Relaxed structures from a DFT study of W at the Σ5 (001) twist grain boundary in bcc Mo

They can include metastable forms and reference structures, such as a clean host or a free molecule. Learned potentials proposed many of the starting structures, and made any amorphous part.

A bicrystal and its third vector (Mo163W), relaxed in r2SCAN:
164
Lattice="9.9636 0 0.0008 0 9.9636 -0.0006 -1.9821 1.9826 26.1974" pbc="T T T"
Mo 8.538 0.083 0.003
Mo 5.402 1.909 0.003
Mo 3.556 5.065 0.003
Mo 0.42 6.891 0.002
Mo 2.548 2.244 0.389
Mo 6.415 4.726 0.391
Mo 7.529 7.226 0.389
Mo 1.433 9.708 0.39
Mo 3.638 0.345 1.724
Mo 0.347 1.644 1.729
Mo 8.62 5.327 1.724
Mo 5.329 6.626 1.728
Mo 7.368 2.423 1.923
Mo 4.481 3.486 1.944
Mo 1.598 4.547 1.921
Mo 2.386 7.405 1.921
Mo 9.463 8.467 1.944
Mo 6.58 9.53 1.921
Mo 8.489 0.493 3.416
Mo 5.458 1.495 3.411
Mo 2.486 2.451 3.399
Mo 9.466 3.484 3.408
Mo 6.48 4.516 3.398
Mo 3.507 5.474 3.415
Mo 0.477 6.477 3.409
Mo 7.469 7.432 3.399
Mo 4.484 8.466 3.407
Mo 1.498 9.499 3.397
Mo 3.488 0.488 4.945
Mo 0.495 1.503 4.942
Mo 8.47 5.47 4.945
Mo 5.477 6.485 4.941
Mo 7.47 2.488 4.986
Mo 4.486 3.485 5
Mo 1.499 4.48 4.993
Mo 2.488 7.47 4.985
Mo 9.467 8.467 5
Mo 6.481 9.462 4.992
Mo 2.492 2.49 6.548
Mo -0.495 3.487 6.546
Mo 6.474 4.485 6.54
Mo 0.497 6.473 6.55
Mo 7.473 7.469 6.547
Mo 4.485 8.467 6.545
Mo 1.493 9.466 6.539
Mo 5.477 1.492 6.55
Mo 3.491 5.475 6.557
Mo 8.472 10.458 6.559
Mo 0.498 1.493 8.098
Mo 7.477 2.49 8.111
Mo 8.466 5.479 8.103
Mo 5.479 6.475 8.097
Mo 2.494 7.472 8.11
Mo -0.494 8.456 8.15
Mo 6.475 9.47 8.148
Mo 3.484 10.462 8.103
Mo 4.488 3.475 8.154
Mo 1.495 4.49 8.151
Mo 5.483 1.494 9.692
Mo 2.498 2.527 9.698
Mo -0.476 3.483 9.688
Mo 6.458 4.487 9.682
Mo 3.485 5.444 9.698
Mo 0.499 6.476 9.692
Mo 7.477 7.509 9.696
Mo 4.504 8.464 9.687
Mo 1.475 9.47 9.682
W 8.467 10.426 9.702
Mo 0.506 1.499 11.16
Mo 7.576 2.559 11.179
Mo 8.37 5.417 11.174
Mo 5.484 6.475 11.156
Mo 2.596 7.537 11.174
Mo 3.388 10.395 11.175
Mo 4.632 3.336 11.367
Mo 1.351 4.632 11.372
Mo -0.36 8.328 11.359
Mo 6.34 9.607 11.366
Mo 2.437 2.732 12.713
Mo 3.552 5.238 12.709
Mo 7.417 7.71 12.716
Mo 8.532 10.226 12.708
Mo -0.431 3.085 13.087
Mo 6.418 4.885 13.088
Mo 4.553 8.062 13.085
Mo 1.435 9.866 13.089
Mo 6.733 2.042 13.498
Mo -0.741 5.917 13.491
Mo 1.752 7.027 13.49
Mo 4.241 10.897 13.49
Mo 4.833 3.14 14.829
Mo 1.157 4.819 14.823
Mo -0.148 8.121 14.828
Mo 6.139 9.798 14.823
Mo 1.93 1.88 15.022
Mo 4.059 6.079 15.022
Mo 6.911 6.86 15.022
Mo 2.996 8.962 15.049
Mo -0.922 11.061 15.023
Mo 7.977 3.982 15.05
Mo 6.945 1.981 16.499
Mo 0.005 3.004 16.512
Mo 2.997 3.978 16.509
Mo 5.987 4.955 16.518
Mo -0.951 5.976 16.498
Mo 1.963 6.963 16.496
Mo 4.986 7.985 16.512
Mo 7.979 8.96 16.51
Mo 1.006 9.937 16.517
Mo 4.03 10.958 16.497
Mo 4.978 2.985 18.042
Mo 1.011 4.974 18.044
Mo -0.004 7.967 18.041
Mo 5.993 9.955 18.044
Mo 2.001 1.982 18.094
Mo 7.978 3.977 18.102
Mo 3.993 5.974 18.086
Mo 6.983 6.963 18.094
Mo 2.996 8.958 18.101
Mo -0.989 10.956 18.086
Mo 6.978 1.988 19.64
Mo 2.995 3.976 19.647
Mo -0.99 5.971 19.648
Mo 1.997 6.97 19.639
Mo 7.977 8.958 19.647
Mo 3.992 10.952 19.648
Mo 0.007 2.984 19.65
Mo 5.987 4.971 19.657
Mo 4.989 7.966 19.65
Mo 1.006 9.953 19.657
Mo 4.988 2.983 21.196
Mo 1.001 4.978 21.203
Mo 3.991 5.967 21.211
Mo 0.006 7.965 21.195
Mo 5.983 9.96 21.203
Mo -0.991 10.949 21.21
Mo 1.991 1.986 21.252
Mo 7.988 3.974 21.255
Mo 6.973 6.968 21.252
Mo 3.006 8.956 21.254
Mo 6.978 2.005 22.78
Mo 0.005 2.982 22.789
Mo 2.998 3.956 22.786
Mo 6.02 4.978 22.799
Mo -1.028 5.965 22.797
Mo 1.996 6.986 22.779
Mo 4.987 7.963 22.789
Mo 7.98 8.938 22.785
Mo 1.038 9.96 22.798
Mo 3.954 10.947 22.797
Mo 4.988 2.978 24.25
Mo 0.007 7.96 24.249
Mo 1.07 5.079 24.274
Mo 3.925 5.864 24.274
Mo 6.052 10.06 24.274
Mo -1.057 10.846 24.274
Mo 1.848 2.137 24.472
Mo -1.834 3.825 24.466
Mo 6.83 7.119 24.472
Mo 3.148 8.807 24.466
Mo 6.23 4.914 25.805
Mo -1.235 6.026 25.807
Mo 1.248 9.896 25.805
Mo 3.747 11.008 25.807

A bicrystal and its third vector (Mo81W), relaxed in r2SCAN:
82
Lattice="4.9818 -4.9818 0 4.9818 4.9818 0.0006 -1.9827 1.9858 26.1957" pbc="T T T"
Mo 8.542 0.083 0.004
Mo 5.395 1.913 0
Mo 1.435 -0.255 0.389
Mo 2.549 2.247 0.39
Mo 5.331 -3.337 1.73
Mo 3.636 0.35 1.728
Mo 6.585 -0.431 1.921
Mo 7.367 2.425 1.924
Mo 4.484 3.49 1.947
Mo 4.485 -1.495 3.408
Mo 1.501 -0.463 3.4
Mo 8.491 0.495 3.418
Mo 5.459 1.497 3.411
Mo 2.487 2.455 3.4
Mo 5.478 -3.476 4.943
Mo 3.489 0.491 4.947
Mo 6.481 -0.499 4.992
Mo 7.47 2.491 4.986
Mo 4.486 3.488 5.001
Mo 4.486 -1.493 6.546
Mo 1.493 -0.495 6.54
Mo 2.493 2.491 6.548
Mo 8.473 0.497 6.561
Mo 5.479 1.493 6.551
Mo 2.496 -2.49 8.111
Mo 6.476 -0.491 8.147
Mo 3.486 0.5 8.104
Mo 0.499 1.495 8.097
Mo 4.488 3.476 8.151
Mo 4.505 -1.497 9.69
Mo 1.475 -0.49 9.683
W 8.467 0.466 9.702
Mo 5.484 1.496 9.696
Mo 2.498 2.529 9.696
Mo 2.596 -2.419 11.178
Mo 3.388 0.437 11.176
Mo 0.506 1.5 11.161
Mo 6.346 -0.356 11.366
Mo 4.62 3.352 11.359
Mo 2.437 2.729 12.72
Mo 3.551 5.25 12.711
Mo 4.555 -1.89 13.09
Mo 1.442 -0.103 13.08
Mo 4.242 0.94 13.493
Mo 6.734 2.047 13.495
Mo 6.136 -0.157 14.827
Mo 4.834 3.145 14.83
Mo -0.922 1.105 15.024
Mo 1.928 1.88 15.023
Mo 2.995 -0.996 15.053
Mo 4.987 -1.972 16.514
Mo 1.005 -0.023 16.519
Mo 4.029 1.001 16.499
Mo 6.945 1.985 16.499
Mo 2.996 3.983 16.51
Mo 5.993 -0.002 18.047
Mo 4.977 2.99 18.042
Mo 2.995 -0.999 18.103
Mo -0.99 0.999 18.087
Mo 2 1.987 18.094
Mo 3.992 0.995 19.649
Mo 6.979 1.994 19.64
Mo 2.995 3.982 19.647
Mo 4.989 -1.992 19.652
Mo 1.005 -0.005 19.658
Mo 5.984 0.002 21.205
Mo 4.989 2.988 21.196
Mo 3.992 5.972 21.212
Mo 3.007 -1.001 21.256
Mo 1.991 1.992 21.251
Mo 1.038 0.003 22.799
Mo 3.955 0.989 22.798
Mo 6.978 2.012 22.78
Mo 0.006 2.987 22.79
Mo 2.997 3.961 22.786
Mo 4.989 2.985 24.25
Mo 6.052 0.105 24.275
Mo 3.926 5.869 24.274
Mo 3.146 -1.149 24.467
Mo 1.851 2.14 24.47
Mo 1.247 -0.061 25.808
Mo 3.747 1.052 25.807
